Relaxed structures: Fm-3m NdN(100) on Ia-3 Sc2O3(100)

8 cells of NdN(100) on 1 of Sc2O3(100), with [010] along [001]; the film is strained by −4.3% and −4.3% in the plane and +2.6% along its normal. The learned potential PET-MAD placed the film on the substrate, for up to three pairs of terminations. DFT then relaxed up to 6 Å on each side of the interface, with the rest of the substrate held and the rest of the film rigid, and the same atoms of each slab alone.

The interface (72 N, 72 Nd, 96 O and 64 Sc atoms), relaxed in r2SCAN+rVV10:
304
Lattice="9.8413 0 0 0 9.8413 0 0 0 57.6" pbc="T T F"
O 8.388 6.138 6.889
Sc 4.569 7.184 8.079
Sc 9.37 7.322 8.052
Sc 7.641 4.934 8.267
Sc 2.415 0.118 8.408
O 1.343 8.156 8.601
O 3.66 1.528 8.895
O 6.145 6.564 8.871
O 8.879 3.501 8.957
O 3.496 5.941 8.99
O 6.584 0.968 9.086
O 3.908 8.7 9.104
O 8.446 8.693 9.051
O 6.215 3.91 9.348
O 1.175 1.056 9.506
O 8.749 6.106 9.546
Sc 5.095 0.454 10.1
Sc 7.415 2.397 10.061
Sc 5.031 5.153 10.292
Sc 2.434 7.289 10.281
Sc 9.763 9.535 10.341
Sc 2.573 2.319 10.389
Sc 7.355 7.495 10.353
Sc 9.694 4.529 10.45
O 3.891 3.724 11.233
O 1.097 6.072 11.203
O 5.934 8.697 11.232
O 8.801 1.177 11.265
O 1.532 8.728 11.511
O 3.427 1.044 11.601
O 1.197 3.401 11.561
O 8.313 3.835 11.647
O 6.449 6.015 11.584
O 6.106 1.559 11.662
O 3.746 6.428 11.655
O 8.649 8.365 11.745
Sc 7.33 0.061 12.396
Sc 2.495 4.914 12.382
Sc 4.619 2.433 12.746
Sc 9.478 2.442 12.749
Sc 0.35 7.385 12.746
Sc 5.262 7.389 12.727
Sc 7.369 4.925 13.106
Sc 2.473 9.826 13.083
O 1.17 1.522 13.799
O 6.091 3.399 13.799
O 8.671 6.442 13.799
O 3.75 8.32 13.799
O 8.32 1.066 13.903
O 3.399 3.855 13.903
O 1.522 5.987 13.903
O 6.442 8.775 13.903
O 3.855 1.17 14.255
O 8.775 3.75 14.255
O 5.987 6.091 14.255
O 1.066 8.671 14.255
Sc 0 0.351 15.194
Sc 2.46 2.46 15.194
Sc 7.381 2.46 15.194
Sc 4.921 4.57 15.194
Sc 0 5.272 15.194
Sc 2.46 7.381 15.194
Sc 7.381 7.381 15.194
Sc 4.921 9.49 15.194
O 5.987 1.17 16.132
O 1.066 3.75 16.132
O 3.855 6.091 16.132
O 8.775 8.671 16.132
O 1.522 1.066 16.484
O 6.442 3.855 16.484
O 8.32 5.987 16.484
O 3.399 8.775 16.484
O 8.671 1.522 16.588
O 3.75 3.399 16.588
O 1.17 6.442 16.588
O 6.091 8.32 16.588
Sc 7.381 0 17.303
Sc 2.46 4.921 17.303
Sc 0.351 2.46 17.654
Sc 5.272 2.46 17.654
Sc 4.57 7.381 17.654
Sc 9.49 7.381 17.654
Sc 2.46 0 18.005
Sc 7.381 4.921 18.005
O 3.75 1.522 18.72
O 8.671 3.399 18.72
O 6.091 6.442 18.72
O 1.17 8.32 18.72
O 6.442 1.066 18.824
O 1.522 3.855 18.824
O 3.399 5.987 18.824
O 8.32 8.775 18.824
O 1.066 1.17 19.175
O 5.987 3.75 19.175
O 8.775 6.091 19.175
O 3.855 8.671 19.175
Sc 4.921 0.351 20.114
Sc 2.46 2.46 20.114
Sc 7.381 2.46 20.114
Sc 0 4.57 20.114
Sc 4.921 5.272 20.114
Sc 2.46 7.381 20.114
Sc 7.381 7.381 20.114
Sc 0 9.49 20.114
O 8.775 1.17 21.053
O 3.855 3.75 21.053
O 1.066 6.091 21.053
O 5.987 8.671 21.053
O 3.399 1.066 21.404
O 8.32 3.855 21.404
O 6.442 5.987 21.404
O 1.522 8.775 21.404
O 6.091 1.522 21.509
O 1.17 3.399 21.509
O 3.75 6.442 21.509
O 8.671 8.32 21.509
Sc 7.371 0.019 22.209
Sc 2.447 4.919 22.252
Sc 5.255 7.415 22.541
Sc 4.547 2.444 22.573
Sc 9.49 2.474 22.57
Sc 0.369 7.375 22.589
Sc 7.434 4.974 22.901
Sc 2.476 9.805 22.91
O 6.094 3.489 23.528
O 1.157 1.457 23.578
O 8.26 1.12 23.736
O 1.554 6.034 23.725
O 3.741 8.273 23.661
O 6.42 8.808 23.728
O 3.424 3.806 23.772
O 8.684 6.475 23.774
O 6.03 6.171 24.038
O 3.853 1.111 24.089
O 8.753 3.765 24.085
O 1.051 8.67 24.074
Sc 4.938 4.739 24.842
Sc 7.299 2.558 24.919
Sc 9.799 0.305 24.963
Sc 2.416 2.284 25.025
Sc 7.327 7.569 24.98
Sc 0.018 5.348 25.117
Sc 2.424 7.433 25.106
Sc 4.778 9.334 25.178
O 1.273 3.854 25.562
O 5.884 1.092 25.928
O 3.906 5.983 26.041
O 8.72 8.768 25.962
O 1.13 1.19 26.334
O 6.123 3.918 26.26
O 3.25 8.781 26.349
O 8.37 1.715 26.444
O 6.149 8.265 26.424
O 1.244 6.488 26.515
O 3.337 3.023 26.761
O 8.976 4.717 26.809
Sc 7.324 0.019 26.922
Sc 0.019 2.907 26.886
Sc 2.507 4.932 26.858
Sc 5.133 2.488 27.12
Nd 2.743 7.807 28.494
Nd 0.338 0.239 28.648
Nd 5.249 5.385 28.692
Nd 0.067 5.486 28.832
N 2.645 5.234 28.939
N 7.507 0.291 28.979
N 0.226 2.799 28.959
N 5.16 2.741 29.145
Nd 2.647 2.741 29.278
Nd 7.621 2.835 29.271
Nd 7.548 7.717 29.333
N 0.176 7.805 29.307
N 2.622 0.289 29.355
N 7.486 5.302 29.421
N 5.008 7.628 29.385
Nd 5.051 0.219 29.461
N 7.59 2.777 31.622
N 2.656 2.814 31.686
Nd 2.644 5.331 31.654
N 7.567 7.744 31.725
Nd 2.576 0.266 31.822
N 5.108 0.325 31.791
Nd 0.213 2.813 31.838
Nd 7.571 5.271 31.831
Nd 5.045 7.633 31.845
Nd 0.247 7.728 31.751
Nd 7.616 0.326 31.899
Nd 5.094 2.84 31.855
N 0.199 5.252 31.907
N 0.163 0.372 32.002
N 5.082 5.216 31.993
N 2.643 7.705 32.05
Nd 0.186 0.336 34.476
N 2.647 0.337 34.477
Nd 5.106 0.336 34.476
N 7.568 0.337 34.477
N 0.187 2.798 34.477
Nd 2.646 2.796 34.476
N 5.107 2.798 34.477
Nd 7.567 2.796 34.476
Nd 0.186 5.257 34.476
N 2.647 5.258 34.477
Nd 5.106 5.257 34.476
N 7.568 5.258 34.477
N 0.187 7.718 34.477
Nd 2.646 7.717 34.476
N 5.107 7.718 34.477
Nd 7.567 7.717 34.476
N 0.187 0.337 37.116
Nd 2.646 0.336 37.115
N 5.107 0.337 37.116
Nd 7.567 0.336 37.115
Nd 0.186 2.796 37.115
N 2.647 2.798 37.116
Nd 5.106 2.796 37.115
N 7.568 2.798 37.116
N 0.187 5.258 37.116
Nd 2.646 5.257 37.115
N 5.107 5.258 37.116
Nd 7.567 5.257 37.115
Nd 0.186 7.717 37.115
N 2.647 7.718 37.116
Nd 5.106 7.717 37.115
N 7.568 7.718 37.116
Nd 0.186 0.336 39.755
N 2.647 0.337 39.755
Nd 5.106 0.336 39.755
N 7.568 0.337 39.755
N 0.187 2.798 39.755
Nd 2.646 2.796 39.755
N 5.107 2.798 39.755
Nd 7.567 2.796 39.755
Nd 0.186 5.257 39.755
N 2.647 5.258 39.755
Nd 5.106 5.257 39.755
N 7.568 5.258 39.755
N 0.187 7.718 39.755
Nd 2.646 7.717 39.755
N 5.107 7.718 39.755
Nd 7.567 7.717 39.755
N 0.187 0.337 42.394
Nd 2.646 0.336 42.394
N 5.107 0.337 42.394
Nd 7.567 0.336 42.394
Nd 0.186 2.796 42.394
N 2.647 2.798 42.394
Nd 5.106 2.796 42.394
N 7.568 2.798 42.394
N 0.187 5.258 42.394
Nd 2.646 5.257 42.394
N 5.107 5.258 42.394
Nd 7.567 5.257 42.394
Nd 0.186 7.717 42.394
N 2.647 7.718 42.394
Nd 5.106 7.717 42.394
N 7.568 7.718 42.394
Nd 0.186 0.336 45.033
N 2.647 0.337 45.033
Nd 5.106 0.336 45.033
N 7.568 0.337 45.033
N 0.187 2.798 45.033
Nd 2.646 2.796 45.033
N 5.107 2.798 45.033
Nd 7.567 2.796 45.033
Nd 0.186 5.257 45.033
N 2.647 5.258 45.033
Nd 5.106 5.257 45.033
N 7.568 5.258 45.033
N 0.187 7.718 45.033
Nd 2.646 7.717 45.033
N 5.107 7.718 45.033
Nd 7.567 7.717 45.033
Nd 2.645 0.334 47.778
Nd 7.566 0.334 47.778
Nd 0.185 2.794 47.778
Nd 5.105 2.794 47.778
Nd 2.645 5.254 47.778
Nd 7.566 5.254 47.778
Nd 0.185 7.715 47.778
Nd 5.105 7.715 47.778
N 0.189 0.34 47.937
N 5.11 0.34 47.937
N 2.65 2.8 47.937
N 7.57 2.8 47.937
N 0.189 5.261 47.937
N 5.11 5.261 47.937
N 2.65 7.721 47.937
N 7.57 7.721 47.937
N 2.651 0.338 50.297
N 7.571 0.338 50.297
N 0.19 2.798 50.297
N 5.111 2.798 50.297
N 2.651 5.258 50.297
N 7.571 5.258 50.297
N 0.19 7.719 50.297
N 5.111 7.719 50.297
Nd 0.187 0.336 50.492
Nd 5.108 0.336 50.492
Nd 2.647 2.797 50.492
Nd 7.568 2.797 50.492
Nd 0.187 5.257 50.492
Nd 5.108 5.257 50.492
Nd 2.647 7.717 50.492
Nd 7.568 7.717 50.492

The strained slab of Fm-3m NdN(100) alone (72 N and 72 Nd atoms), relaxed in r2SCAN+rVV10:
144
Lattice="9.8413 0 0 0 9.8413 0 0 0 34.56" pbc="T T F"
Nd 0.185 0.328 6.787
Nd 5.106 0.328 6.787
Nd 2.645 2.788 6.787
Nd 7.566 2.788 6.787
Nd 0.185 5.249 6.787
Nd 5.106 5.249 6.787
Nd 2.645 7.709 6.787
Nd 7.566 7.709 6.787
N 2.645 0.328 6.918
N 7.566 0.328 6.919
N 0.185 2.789 6.918
N 5.106 2.789 6.919
N 2.646 5.249 6.918
N 7.566 5.249 6.918
N 0.185 7.709 6.918
N 5.106 7.709 6.918
N 0.185 0.328 9.302
N 5.106 0.328 9.302
N 2.645 2.788 9.302
N 7.566 2.788 9.302
N 0.185 5.249 9.302
N 5.106 5.249 9.302
N 2.645 7.709 9.302
N 7.566 7.709 9.302
Nd 2.645 0.328 9.359
Nd 7.566 0.328 9.359
Nd 0.185 2.788 9.359
Nd 5.106 2.788 9.359
Nd 2.645 5.249 9.358
Nd 7.566 5.249 9.359
Nd 0.185 7.709 9.359
Nd 5.106 7.709 9.358
Nd 0.185 0.328 12.003
N 2.646 0.329 12.003
Nd 5.105 0.328 12.003
N 7.567 0.329 12.003
N 0.186 2.789 12.003
Nd 2.645 2.788 12.003
N 5.106 2.789 12.003
Nd 7.566 2.788 12.003
Nd 0.185 5.248 12.003
N 2.646 5.25 12.003
Nd 5.105 5.248 12.003
N 7.567 5.25 12.003
N 0.186 7.71 12.003
Nd 2.645 7.709 12.003
N 5.106 7.71 12.003
Nd 7.566 7.709 12.003
N 0.186 0.329 14.642
Nd 2.645 0.328 14.642
N 5.106 0.329 14.642
Nd 7.566 0.328 14.642
Nd 0.185 2.788 14.642
N 2.646 2.789 14.642
Nd 5.105 2.788 14.642
N 7.567 2.789 14.642
N 0.186 5.25 14.642
Nd 2.645 5.248 14.642
N 5.106 5.25 14.642
Nd 7.566 5.248 14.642
Nd 0.185 7.709 14.642
N 2.646 7.71 14.642
Nd 5.105 7.709 14.642
N 7.567 7.71 14.642
Nd 0.185 0.328 17.281
N 2.646 0.329 17.282
Nd 5.105 0.328 17.281
N 7.567 0.329 17.282
N 0.186 2.789 17.282
Nd 2.645 2.788 17.281
N 5.106 2.789 17.282
Nd 7.566 2.788 17.281
Nd 0.185 5.248 17.281
N 2.646 5.25 17.282
Nd 5.105 5.248 17.281
N 7.567 5.25 17.282
N 0.186 7.71 17.282
Nd 2.645 7.709 17.281
N 5.106 7.71 17.282
Nd 7.566 7.709 17.281
N 0.186 0.329 19.921
Nd 2.645 0.328 19.92
N 5.106 0.329 19.921
Nd 7.566 0.328 19.92
Nd 0.185 2.788 19.92
N 2.646 2.789 19.921
Nd 5.105 2.788 19.92
N 7.567 2.789 19.921
N 0.186 5.25 19.921
Nd 2.645 5.248 19.92
N 5.106 5.25 19.921
Nd 7.566 5.248 19.92
Nd 0.185 7.709 19.92
N 2.646 7.71 19.921
Nd 5.105 7.709 19.92
N 7.567 7.71 19.921
Nd 0.185 0.328 22.559
N 2.646 0.329 22.56
Nd 5.105 0.328 22.559
N 7.567 0.329 22.56
N 0.186 2.789 22.56
Nd 2.645 2.788 22.559
N 5.106 2.789 22.56
Nd 7.566 2.788 22.559
Nd 0.185 5.248 22.559
N 2.646 5.25 22.56
Nd 5.105 5.248 22.559
N 7.567 5.25 22.56
N 0.186 7.71 22.56
Nd 2.645 7.709 22.559
N 5.106 7.71 22.56
Nd 7.566 7.709 22.559
Nd 2.644 0.326 25.305
Nd 7.564 0.326 25.305
Nd 0.183 2.786 25.305
Nd 5.104 2.786 25.305
Nd 2.644 5.246 25.305
Nd 7.564 5.246 25.305
Nd 0.183 7.707 25.305
Nd 5.104 7.707 25.305
N 0.188 0.332 25.463
N 5.109 0.332 25.463
N 2.648 2.792 25.463
N 7.569 2.792 25.463
N 0.188 5.253 25.463
N 5.109 5.253 25.463
N 2.648 7.713 25.463
N 7.569 7.713 25.463
N 2.649 0.33 27.823
N 7.57 0.33 27.823
N 0.189 2.79 27.823
N 5.11 2.79 27.823
N 2.649 5.25 27.823
N 7.57 5.25 27.823
N 0.189 7.71 27.823
N 5.11 7.71 27.823
Nd 0.186 0.328 28.018
Nd 5.106 0.328 28.018
Nd 2.646 2.788 28.018
Nd 7.567 2.788 28.018
Nd 0.186 5.249 28.018
Nd 5.106 5.249 28.018
Nd 2.646 7.709 28.018
Nd 7.567 7.709 28.018

The interface (72 N, 72 Nd, 96 O and 64 Sc atoms), relaxed in r2SCAN+rVV10:
304
Lattice="9.8413 0 0 0 9.8413 0 0 0 60.48" pbc="T T F"
O 6.272 3.726 7.828
O 8.486 6.121 7.827
Sc 7.379 4.925 8.944
Sc 5.436 2.523 8.987
Sc 9.33 7.316 8.991
Sc 2.461 0.001 9.396
O 3.631 1.706 9.675
O 1.294 8.139 9.674
O 6.395 1.089 9.977
O 8.736 3.509 9.982
O 6.023 6.335 9.981
O 8.369 8.752 9.977
O 1.22 0.989 10.482
O 6.046 3.674 10.499
O 8.712 6.167 10.498
O 3.703 8.853 10.484
Sc 7.507 2.391 11.15
Sc 7.256 7.45 11.151
Sc 5.036 0.363 11.254
Sc 2.496 2.328 11.349
Sc 9.727 9.479 11.256
Sc 9.573 4.614 11.37
Sc 5.191 5.227 11.371
Sc 2.428 7.515 11.35
O 8.817 1.152 12.233
O 3.816 3.744 12.175
O 1.106 6.099 12.174
O 5.946 8.691 12.234
O 1.144 3.413 12.484
O 3.778 6.429 12.485
O 3.425 1.072 12.556
O 8.262 3.804 12.636
O 6.502 6.04 12.636
O 1.496 8.77 12.556
O 6.117 1.499 12.684
O 8.647 8.345 12.684
Sc 2.46 4.919 13.302
Sc 7.38 0 13.387
Sc 9.483 2.446 13.718
Sc 4.604 2.463 13.713
Sc 0.318 7.379 13.713
Sc 5.28 7.397 13.717
Sc 2.46 0 14.087
Sc 7.38 4.921 14.119
O 1.17 1.522 14.778
O 6.091 3.399 14.778
O 8.671 6.442 14.778
O 3.75 8.32 14.778
O 8.32 1.066 14.882
O 3.399 3.855 14.882
O 1.522 5.987 14.882
O 6.442 8.775 14.882
O 3.855 1.17 15.233
O 8.775 3.75 15.233
O 5.987 6.091 15.233
O 1.066 8.671 15.233
Sc 0 0.351 16.172
Sc 2.46 2.46 16.172
Sc 7.381 2.46 16.172
Sc 4.921 4.57 16.172
Sc 0 5.272 16.172
Sc 2.46 7.381 16.172
Sc 7.381 7.381 16.172
Sc 4.921 9.49 16.172
O 5.987 1.17 17.111
O 1.066 3.75 17.111
O 3.855 6.091 17.111
O 8.775 8.671 17.111
O 1.522 1.066 17.462
O 6.442 3.855 17.462
O 8.32 5.987 17.462
O 3.399 8.775 17.462
O 8.671 1.522 17.566
O 3.75 3.399 17.566
O 1.17 6.442 17.566
O 6.091 8.32 17.566
Sc 7.381 0 18.281
Sc 2.46 4.921 18.281
Sc 0.351 2.46 18.632
Sc 5.272 2.46 18.632
Sc 4.57 7.381 18.632
Sc 9.49 7.381 18.632
Sc 2.46 0 18.983
Sc 7.381 4.921 18.983
O 3.75 1.522 19.698
O 8.671 3.399 19.698
O 6.091 6.442 19.698
O 1.17 8.32 19.698
O 6.442 1.066 19.802
O 1.522 3.855 19.802
O 3.399 5.987 19.802
O 8.32 8.775 19.802
O 1.066 1.17 20.154
O 5.987 3.75 20.154
O 8.775 6.091 20.154
O 3.855 8.671 20.154
Sc 4.921 0.351 21.093
Sc 2.46 2.46 21.093
Sc 7.381 2.46 21.093
Sc 0 4.57 21.093
Sc 4.921 5.272 21.093
Sc 2.46 7.381 21.093
Sc 7.381 7.381 21.093
Sc 0 9.49 21.093
O 8.775 1.17 22.031
O 3.855 3.75 22.031
O 1.066 6.091 22.031
O 5.987 8.671 22.031
O 3.399 1.066 22.383
O 8.32 3.855 22.383
O 6.442 5.987 22.383
O 1.522 8.775 22.383
O 6.091 1.522 22.487
O 1.17 3.399 22.487
O 3.75 6.442 22.487
O 8.671 8.32 22.487
Sc 2.46 4.921 23.141
Sc 7.381 0 23.168
Sc 4.554 2.434 23.547
Sc 0.367 7.407 23.547
Sc 9.515 2.458 23.573
Sc 5.247 7.383 23.573
Sc 2.461 -0.001 23.9
Sc 7.381 4.921 23.959
O 1.19 1.499 24.614
O 3.332 3.803 24.627
O 1.589 6.038 24.628
O 3.731 8.342 24.615
O 8.337 1.038 24.707
O 6.051 3.408 24.743
O 8.711 6.433 24.743
O 6.425 8.803 24.708
O 3.89 1.142 25.047
O 1.032 8.699 25.047
O 8.711 3.732 25.082
O 6.051 6.109 25.082
Sc 4.698 4.613 25.837
Sc 0.223 5.229 25.836
Sc 7.35 2.256 25.927
Sc 7.412 7.585 25.928
Sc 0.048 0.343 26.066
Sc 2.546 2.362 26.097
Sc 2.376 7.479 26.099
Sc 4.873 9.498 26.067
O 1.097 3.665 26.708
O 3.824 6.175 26.71
O 6.088 1.021 26.897
O 8.675 8.82 26.896
O 3.832 3.498 27.242
O 1.089 6.343 27.242
O 1.432 1.111 27.373
O 3.49 8.729 27.376
O 8.559 1.733 27.484
O 6.204 8.107 27.486
Sc 2.46 4.92 27.93
Sc 7.381 0 28.122
Sc 0.389 2.474 28.315
Sc 4.534 7.367 28.321
O 1.405 3.862 29.252
O 3.514 5.976 29.252
N 7.383 0 30.183
Nd 0.082 4.914 30.946
Nd 4.839 4.926 30.945
Nd 4.869 0.056 30.994
N 9.773 2.342 30.992
Nd 2.475 2.533 31.004
Nd 7.351 2.476 30.954
N 7.382 4.92 31.043
Nd 2.446 7.307 31.005
Nd 7.412 7.364 30.953
N 4.991 7.5 30.98
Nd 0.052 9.785 30.994
N 2.461 0 31.161
N 4.897 2.511 31.194
N 0.026 7.33 31.194
N 2.461 4.92 31.499
N 7.383 2.421 33.435
N 7.379 7.419 33.433
N 4.961 0.009 33.475
N 9.801 9.831 33.477
Nd 2.461 -0.001 33.611
Nd 0.006 2.463 33.553
Nd 4.912 2.485 33.605
Nd 7.381 4.92 33.567
Nd 0.009 7.355 33.605
Nd 4.916 7.377 33.555
N 2.445 2.434 33.684
Nd 2.461 4.92 33.743
N 4.959 4.947 33.7
N 9.804 4.894 33.699
N 2.477 7.406 33.683
Nd 7.381 -0.001 33.762
N 2.461 0 36.271
N 7.382 0 36.271
N 0.001 2.46 36.271
Nd 2.46 2.459 36.27
N 4.922 2.46 36.271
Nd 7.381 2.459 36.27
Nd 0 4.919 36.27
N 2.461 4.921 36.271
Nd 4.921 4.919 36.27
N 7.382 4.921 36.271
N 0.001 7.381 36.271
Nd 2.46 7.38 36.27
N 4.922 7.381 36.271
Nd 7.381 7.38 36.27
Nd 0 9.84 36.27
Nd 4.921 9.84 36.27
N 0.001 0 38.91
N 4.922 0 38.91
Nd 0 2.459 38.909
N 2.461 2.46 38.91
Nd 4.921 2.459 38.909
N 7.382 2.46 38.91
N 0.001 4.921 38.91
Nd 2.46 4.919 38.909
N 4.922 4.921 38.91
Nd 7.381 4.919 38.909
Nd 0 7.38 38.909
N 2.461 7.381 38.91
Nd 4.921 7.38 38.909
N 7.382 7.381 38.91
Nd 2.46 9.84 38.909
Nd 7.381 9.84 38.909
N 2.461 0 41.549
N 7.382 0 41.549
N 0.001 2.46 41.549
Nd 2.46 2.459 41.548
N 4.922 2.46 41.549
Nd 7.381 2.459 41.548
Nd 0 4.919 41.548
N 2.461 4.921 41.549
Nd 4.921 4.919 41.548
N 7.382 4.921 41.549
N 0.001 7.381 41.549
Nd 2.46 7.38 41.548
N 4.922 7.381 41.549
Nd 7.381 7.38 41.548
Nd 0 9.84 41.548
Nd 4.921 9.84 41.548
N 0.001 0 44.188
N 4.922 0 44.188
Nd 0 2.459 44.188
N 2.461 2.46 44.188
Nd 4.921 2.459 44.188
N 7.382 2.46 44.188
N 0.001 4.921 44.188
Nd 2.46 4.919 44.188
N 4.922 4.921 44.188
Nd 7.381 4.919 44.188
Nd 0 7.38 44.188
N 2.461 7.381 44.188
Nd 4.921 7.38 44.188
N 7.382 7.381 44.188
Nd 2.46 9.84 44.188
Nd 7.381 9.84 44.188
N 2.461 0 46.827
N 7.382 0 46.827
N 0.001 2.46 46.827
Nd 2.46 2.459 46.827
N 4.922 2.46 46.827
Nd 7.381 2.459 46.827
Nd 0 4.919 46.827
N 2.461 4.921 46.827
Nd 4.921 4.919 46.827
N 7.382 4.921 46.827
N 0.001 7.381 46.827
Nd 2.46 7.38 46.827
N 4.922 7.381 46.827
Nd 7.381 7.38 46.827
Nd 0 9.84 46.827
Nd 4.921 9.84 46.827
Nd 4.919 2.457 49.572
Nd 9.84 2.457 49.572
Nd 2.459 4.917 49.572
Nd 7.38 4.917 49.572
Nd 4.919 7.378 49.572
Nd 9.84 7.378 49.572
Nd 2.459 9.838 49.572
Nd 7.38 9.838 49.572
N 0.004 0.003 49.731
N 4.924 0.003 49.731
N 2.464 2.463 49.731
N 7.385 2.463 49.731
N 0.004 4.924 49.731
N 4.924 4.924 49.731
N 2.464 7.384 49.731
N 7.385 7.384 49.731
N 2.465 0.001 52.09
N 7.386 0.001 52.09
N 0.004 2.461 52.09
N 4.925 2.461 52.09
N 2.465 4.921 52.09
N 7.386 4.921 52.09
N 0.004 7.382 52.09
N 4.925 7.382 52.09
Nd 0.001 -0.001 52.286
Nd 4.922 -0.001 52.286
Nd 2.462 2.46 52.286
Nd 7.382 2.46 52.286
Nd 0.001 4.92 52.286
Nd 4.922 4.92 52.286
Nd 2.462 7.38 52.286
Nd 7.382 7.38 52.286
